Relaxed structures: Mg2C

In Mg2C, one Mg atom in 32 was replaced by Y or Ir. All runs used one cell of 48 atoms, in which the atoms and the lattice relaxed.

Mg2C (Fm-3m), relaxed in r2SCANh:
{"group": "Fm-3m", "cell": {"a": 5.411}, "sites": [["C", "4a", 0, 0, 0], ["Mg", "8c", 0.25, 0.25, 0.25]]}

Y substituting for Mg in Mg2C (Fm-3m), 1 in 32, spin-polarized, relaxed in r2SCAN:
{"group": "I-43m", "cell": {"a": 10.914}, "sites": [["C", "8c", 0.1273, 0.1273, 0.8727], ["C", "24g", 0.1243, 0.3753, 0.6247], ["Mg", "6b", 0, 0, 0.5], ["Mg", "8c", 0.2484, 0.2484, 0.2484], ["Mg", "12d", 0, 0.25, 0.5], ["Mg", "12e", 0, 0, 0.261], ["Mg", "24g", 0.0007, 0.2504, 0.7496], ["Y", "2a", 0, 0, 0]]}

Y substituting for Mg in Mg2C (Fm-3m), 1 in 32, spin-polarized, relaxed in PBEsol:
{"group": "I-43m", "cell": {"a": 10.913}, "sites": [["C", "8c", 0.1266, 0.1266, 0.8734], ["C", "24g", 0.1243, 0.3752, 0.6248], ["Mg", "6b", 0, 0, 0.5], ["Mg", "8c", 0.249, 0.249, 0.249], ["Mg", "12d", 0, 0.25, 0.5], ["Mg", "12e", 0, 0, 0.2606], ["Mg", "24g", 0, 0.2504, 0.7496], ["Y", "2a", 0, 0, 0]]}

Y substituting for Mg in Mg2C (Fm-3m), 1 in 32, spin-polarized, relaxed in r2SCAN+D3(BJ):
{"group": "I-43m", "cell": {"a": 10.847}, "sites": [["C", "8c", 0.1274, 0.1274, 0.8726], ["C", "24g", 0.1243, 0.3753, 0.6247], ["Mg", "6b", 0, 0, 0.5], ["Mg", "8c", 0.2482, 0.2482, 0.2482], ["Mg", "12d", 0, 0.25, 0.5], ["Mg", "12e", 0, 0, 0.2609], ["Mg", "24g", 0.0007, 0.2504, 0.7496], ["Y", "2a", 0, 0, 0]]}

Ir substituting for Mg in Mg2C (Fm-3m), 1 in 32, relaxed in r2SCAN:
{"group": "R3m", "cell": {"a": 15.155, "c": 9.724}, "sites": [["C", "3a", 0, 0, 0.285], ["C", "9b", 0.0007, 0.5003, 0.2677], ["C", "9b", 0.08, 0.1599, 0.9147], ["C", "9b", 0.1707, 0.0854, 0.5848], ["C", "18c", 0.0839, 0.4132, 0.9177], ["Ir", "3a", 0, 0, 0.9298], ["Mg", "3a", 0, 0, 0.5046], ["Mg", "9b", 0.0028, 0.5014, 0.5033], ["Mg", "9b", 0.0108, 0.5054, 0.9578], ["Mg", "9b", 0.0664, 0.1328, 0.1511], ["Mg", "9b", 0.0797, 0.1595, 0.6742], ["Mg", "9b", 0.1707, 0.0854, 0.3443], ["Mg", "9b", 0.1885, 0.0943, 0.8228], ["Mg", "18c", 0.0018, 0.251, 0.0138], ["Mg", "18c", 0.0131, 0.2569, 0.5039]]}

Ir substituting for Mg in Mg2C (Fm-3m), 1 in 32, relaxed in PBEsol:
{"group": "R3m", "cell": {"a": 15.138, "c": 9.76}, "sites": [["C", "3a", 0, 0, 0.5353], ["C", "9b", 0.0004, 0.5002, 0.5211], ["C", "9b", 0.0791, 0.1581, 0.165], ["C", "9b", 0.1705, 0.0852, 0.8342], ["C", "18c", 0.0836, 0.4127, 0.1683], ["Ir", "3a", 0, 0, 0.1791], ["Mg", "3a", 0, 0, 0.7542], ["Mg", "9b", 0.0044, 0.5022, 0.7554], ["Mg", "9b", 0.0096, 0.5048, 0.2013], ["Mg", "9b", 0.0661, 0.1322, 0.4011], ["Mg", "9b", 0.0795, 0.159, 0.9247], ["Mg", "9b", 0.1711, 0.0856, 0.5944], ["Mg", "9b", 0.1902, 0.0951, 0.0719], ["Mg", "18c", 0.0008, 0.2505, 0.2654], ["Mg", "18c", 0.0156, 0.2582, 0.7522]]}

Ir substituting for Mg in Mg2C (Fm-3m), 1 in 32, relaxed in r2SCAN+D3(BJ):
{"group": "R3m", "cell": {"a": 15.068, "c": 9.645}, "sites": [["C", "3a", 0, 0, 0.5351], ["C", "9b", 0.0008, 0.5004, 0.5152], ["C", "9b", 0.0803, 0.1607, 0.1646], ["C", "9b", 0.171, 0.0855, 0.835], ["C", "18c", 0.0843, 0.4136, 0.1674], ["Ir", "3a", 0, 0, 0.1806], ["Mg", "3a", 0, 0, 0.7553], ["Mg", "9b", 0.0022, 0.5011, 0.7522], ["Mg", "9b", 0.0112, 0.5056, 0.2123], ["Mg", "9b", 0.067, 0.1339, 0.4021], ["Mg", "9b", 0.0801, 0.1601, 0.9234], ["Mg", "9b", 0.1705, 0.0853, 0.5943], ["Mg", "9b", 0.1876, 0.0938, 0.0725], ["Mg", "18c", 0.0022, 0.2509, 0.2627], ["Mg", "18c", 0.0114, 0.2563, 0.7541]]}
